Relaxed structures from a DFT study of these cases:
- the reaction Al* + pyridine(g) → Al(py)* (py = pyridine) at a top Al atom (originally bonded to 3 F and 3 O) on fluorinated α-Al2O3(0001), with 10.2 F per nm²
- the reaction Al(py)* + 3 F* → Al vacancy + AlF3(py)(g) (py = pyridine) at a top Al atom (originally bonded to 3 F and 3 O) on fluorinated α-Al2O3(0001), with 10.2 F per nm²
- the reaction Al* + 3 F* → Al vacancy + AlF3(g) at a top Al atom (originally bonded to 3 F and 3 O) on fluorinated α-Al2O3(0001), with 10.2 F per nm²
- the reaction Al* + 3 F* + pyridine(g) → Al vacancy + AlF3(py)(g) (py = pyridine) at a top Al atom (originally bonded to 3 F and 3 O) on fluorinated α-Al2O3(0001), with 10.2 F per nm²
- a top Al atom (originally bonded to 3 F and 3 O) carrying 1 py (py = pyridine) on fluorinated α-Al2O3(0001), with 10.2 F per nm²

They can include metastable forms and reference structures, such as a clean host or a free molecule. Learned potentials proposed many of the starting structures, and made any amorphous part.

A slab (Al56C5F28H5NO70), relaxed in r2SCAN+rVV10 with the first 42 atoms held:
165
Lattice="12.5758 0 0 -6.2879 10.891 0 0 0 30" pbc="T T F"
F 8.126 1.446 6.001
F 3.639 3.002 6.001
F -0.848 4.56 6
F 7.23 6.113 6.001
F 2.74 7.672 6
F -1.755 9.225 6
F 6.331 10.783 6
Al 0.031 0.167 7.603
Al 8.114 1.724 7.604
Al 3.624 3.28 7.603
Al -0.867 4.836 7.604
Al 7.217 6.391 7.604
Al 2.726 7.947 7.604
Al -1.766 9.503 7.603
F 8.436 0.029 8.319
F 3.944 1.584 8.319
F -0.547 3.14 8.318
F 7.538 4.697 8.318
F 3.046 6.253 8.318
F -1.445 7.808 8.318
F 6.639 9.364 8.318
O 11.106 0.622 8.385
O 1.325 1.072 8.357
O 6.614 2.178 8.385
O 9.409 2.628 8.357
O 2.123 3.734 8.385
O 4.918 4.184 8.357
O -2.368 5.29 8.385
O 0.427 5.74 8.357
O 5.716 6.846 8.385
O -4.065 7.295 8.357
O 1.225 8.402 8.385
O 4.02 8.852 8.357
O -3.267 9.957 8.384
O -0.472 10.407 8.357
Al 5.508 1.033 9.221
Al 1.017 2.589 9.221
Al 9.102 4.145 9.221
Al 4.61 5.701 9.221
Al 0.118 7.257 9.221
Al -4.372 8.813 9.221
Al 3.712 10.369 9.221
Al 2.662 0.473 9.545
Al 10.746 2.023 9.546
Al 1.769 5.136 9.536
Al -2.731 6.692 9.539
Al 5.364 8.253 9.542
Al 0.868 9.809 9.538
Al 6.25 3.579 9.551
O 4.296 0.112 10.463
O 6.82 0.516 10.491
O 9.607 0.905 10.48
O -0.212 1.671 10.462
O 2.323 2.087 10.479
O 5.118 2.452 10.479
O 7.88 3.222 10.481
O 10.399 3.639 10.492
O 0.627 4.016 10.462
O 3.388 4.783 10.459
O 5.921 5.196 10.485
O 8.711 5.566 10.473
O -1.099 6.329 10.465
O 1.425 6.75 10.484
O 4.225 7.128 10.466
O 6.99 7.885 10.466
O -3.064 8.296 10.481
O -0.269 8.682 10.464
O 2.496 9.447 10.472
O 5.013 9.871 10.492
O -4.76 10.235 10.463
Al 0.021 0.02 11.317
Al 8.084 1.566 11.309
Al 3.598 3.12 11.315
Al -0.884 4.669 11.282
Al 7.201 6.232 11.302
Al 2.717 7.789 11.284
Al -1.79 9.351 11.275
Al 0.886 2.594 11.813
Al 8.959 4.146 11.828
Al 4.483 5.694 11.81
Al -0.004 7.244 11.795
Al -4.501 8.82 11.82
Al 3.606 10.372 11.816
Al 5.351 1.043 11.853
O 1.077 0.963 12.616
O 6.684 2.033 12.643
O -0.627 3.262 12.645
O 2.175 3.62 12.626
O 4.69 4.054 12.613
O -2.328 5.199 12.642
O 0.211 5.599 12.643
O 2.973 6.362 12.648
O 5.765 6.742 12.622
O -1.493 7.923 12.634
O 1.282 8.279 12.606
O 6.548 9.476 12.606
O -3.182 9.846 12.593
O 8.392 0.13 12.688
O 11.145 0.51 12.678
O 3.838 1.664 12.674
O 9.2 2.493 12.682
O 7.461 4.805 12.691
O 8.3 7.149 12.661
O 3.8 8.706 12.663
O -0.682 10.276 12.677
Al 0.938 9.866 13.503
Al 2.611 0.534 13.646
Al 10.834 2.12 13.603
Al 6.248 3.653 13.621
Al 1.847 5.213 13.568
Al -2.637 6.832 13.553
Al 5.456 8.365 13.554
Al 8.017 1.57 13.915
Al 3.52 3.081 13.919
Al -0.979 4.699 13.863
Al 7.061 6.246 13.898
Al 2.593 7.757 13.877
Al -1.899 9.351 13.853
Al 6.254 10.889 13.96
F 6.908 0.365 14.669
F 5.067 2.731 14.723
O 7.609 3.085 14.748
O 10.499 3.581 14.724
O 3.156 4.638 14.745
O 1.464 6.641 14.724
O 6.772 7.772 14.743
O -2.985 8.218 14.711
O 2.224 9.272 14.747
O 5.057 9.746 14.737
O -4.787 10.417 14.74
F -2.233 10.826 14.729
O -0.436 1.545 14.79
O 2.391 1.997 14.762
F 0.555 4.126 14.809
O 5.965 5.131 14.75
O -1.317 6.203 14.763
F -0.34 8.836 14.789
F 4.11 7.223 14.868
F 8.608 5.66 14.976
O 9.397 1.127 15.144
Al 8.951 3.966 15.337
Al 3.526 10.261 15.311
Al -4.521 8.811 15.418
Al 0.89 2.414 15.521
Al 4.447 5.52 15.501
Al -0.028 7.136 15.47
F 9.002 3.302 16.93
Al 9.244 1.433 17.022
F 3.346 10.476 17.025
F 0.917 2.698 17.134
F 4.453 5.593 17.143
F -0.02 7.475 17.08
F -4.413 8.796 17.07
N 7.368 1.14 17.516
H 1.275 9.959 17.528
C 6.501 2.174 17.639
H 6.918 3.167 17.591
C 0.575 10.777 17.608
C 5.144 1.994 17.813
H -1.108 9.502 17.837
C -0.771 10.528 17.782
C 4.633 0.705 17.866
H 4.506 2.865 17.893
H 3.569 0.533 17.975
F 10.454 1.684 18.109

A slab (Al56C5F28H5NO70), relaxed in r2SCAN+rVV10 with the first 42 atoms held:
165
Lattice="12.5758 0 0 -6.2879 10.891 0 0 0 30" pbc="T T F"
F 8.126 1.446 6.001
F 3.639 3.002 6.001
F -0.848 4.56 6
F 7.23 6.113 6.001
F 2.74 7.672 6
F -1.755 9.225 6
F 6.331 10.783 6
Al 0.031 0.167 7.603
Al 8.114 1.724 7.604
Al 3.624 3.28 7.603
Al -0.867 4.836 7.604
Al 7.217 6.391 7.604
Al 2.726 7.947 7.604
Al -1.766 9.503 7.603
F 8.436 0.029 8.319
F 3.944 1.584 8.319
F -0.547 3.14 8.318
F 7.538 4.697 8.318
F 3.046 6.253 8.318
F -1.445 7.808 8.318
F 6.639 9.364 8.318
O 11.106 0.622 8.385
O 1.325 1.072 8.357
O 6.614 2.178 8.385
O 9.409 2.628 8.357
O 2.123 3.734 8.385
O 4.918 4.184 8.357
O -2.368 5.29 8.385
O 0.427 5.74 8.357
O 5.716 6.846 8.385
O -4.065 7.295 8.357
O 1.225 8.402 8.385
O 4.02 8.852 8.357
O -3.267 9.957 8.384
O -0.472 10.407 8.357
Al 5.508 1.033 9.221
Al 1.017 2.589 9.221
Al 9.102 4.145 9.221
Al 4.61 5.701 9.221
Al 0.118 7.257 9.221
Al -4.372 8.813 9.221
Al 3.712 10.369 9.221
Al 2.672 0.478 9.541
Al 10.749 2.032 9.537
Al -2.725 6.694 9.538
Al 5.359 8.245 9.533
Al 0.867 9.808 9.54
Al 6.247 3.58 9.551
Al 1.764 5.132 9.553
O 6.991 7.887 10.45
O 4.302 0.111 10.473
O 6.818 0.52 10.495
O 9.608 0.904 10.467
O -0.208 1.677 10.458
O 2.325 2.087 10.489
O 5.123 2.452 10.487
O 7.881 3.223 10.469
O 10.41 3.646 10.495
O 0.621 4.013 10.486
O 3.384 4.778 10.468
O 5.919 5.193 10.471
O 8.719 5.567 10.473
O -1.111 6.336 10.476
O 1.417 6.753 10.49
O 4.218 7.122 10.463
O -3.058 8.307 10.482
O -0.266 8.686 10.476
O 2.493 9.44 10.466
O 5.018 9.857 10.47
O -4.748 10.238 10.452
Al 0.028 0.015 11.254
Al 8.087 1.57 11.295
Al 3.601 3.122 11.344
Al -0.888 4.687 11.321
Al 7.191 6.23 11.281
Al 2.713 7.773 11.297
Al -1.78 9.354 11.288
Al 0.897 2.605 11.841
Al 8.952 4.169 11.819
Al 4.456 5.683 11.822
Al -0.003 7.249 11.821
Al -4.476 8.805 11.8
Al 3.586 10.345 11.784
Al 5.374 1.055 11.863
O 11.179 0.477 12.578
O 1.078 0.947 12.618
O 9.209 2.525 12.636
O 4.697 4.058 12.628
O 0.19 5.606 12.641
O 5.763 6.733 12.594
O 8.308 7.153 12.617
O 1.282 8.305 12.638
O 3.795 8.699 12.632
O 6.58 9.46 12.58
O -3.189 9.858 12.61
O 8.396 0.145 12.658
O 3.855 1.674 12.679
O 6.705 2.049 12.67
O -0.644 3.226 12.705
O 2.183 3.613 12.656
O 7.444 4.802 12.661
O -2.324 5.138 12.708
O 2.952 6.358 12.665
O -1.503 7.928 12.656
O -0.668 10.294 12.714
Al 10.786 2.031 13.445
Al 5.451 8.325 13.508
Al 0.968 9.9 13.537
Al 2.659 0.557 13.59
Al 6.263 3.665 13.649
Al -2.655 6.815 13.589
Al 1.806 5.201 13.66
Al 6.246 10.82 13.832
Al 8.072 1.624 13.907
Al 7.075 6.257 13.854
Al 2.602 7.776 13.895
Al -1.884 9.348 13.876
Al 3.5 3.094 13.976
Al -0.95 4.661 13.953
O 5.086 9.698 14.632
F 7.02 0.41 14.725
F 5.086 2.743 14.736
F 8.673 5.756 14.732
O 6.791 7.788 14.686
O -3.011 8.253 14.72
F -2.25 10.825 14.729
O 9.636 1.153 14.814
O -0.446 1.404 14.823
O 2.401 1.959 14.776
O 7.702 3.121 14.79
F 0.578 4.285 14.766
O 3.192 4.661 14.78
O 6.007 5.15 14.757
O -1.333 6.204 14.786
O 1.475 6.698 14.754
F 4.151 7.239 14.818
F -0.329 8.847 14.829
O 2.299 9.325 14.79
O -4.846 10.52 14.85
O 10.522 3.493 15.013
Al 3.634 10.321 15.281
Al -4.546 8.805 15.447
Al 8.895 4.149 15.497
Al 4.488 5.55 15.515
Al -0.034 7.123 15.508
Al 1.188 1.347 15.868
Al 10.913 1.928 16.111
F 10.586 0.094 16.769
F -0.142 2.349 16.928
H 8.158 1.273 16.968
F 8.735 4.704 17.037
F 4.463 5.784 17.138
F -0.04 7.355 17.131
F -4.58 8.714 17.087
F 1.799 0.814 17.308
N 9.785 2.362 17.664
C 8.533 1.872 17.787
H -1.29 3.497 18.519
C 10.283 3.12 18.659
H 6.738 1.739 18.921
C 7.742 2.137 18.883
C 9.551 3.409 19.792
C 8.259 2.921 19.905
H 9.991 4.027 20.562
H 7.657 3.154 20.774
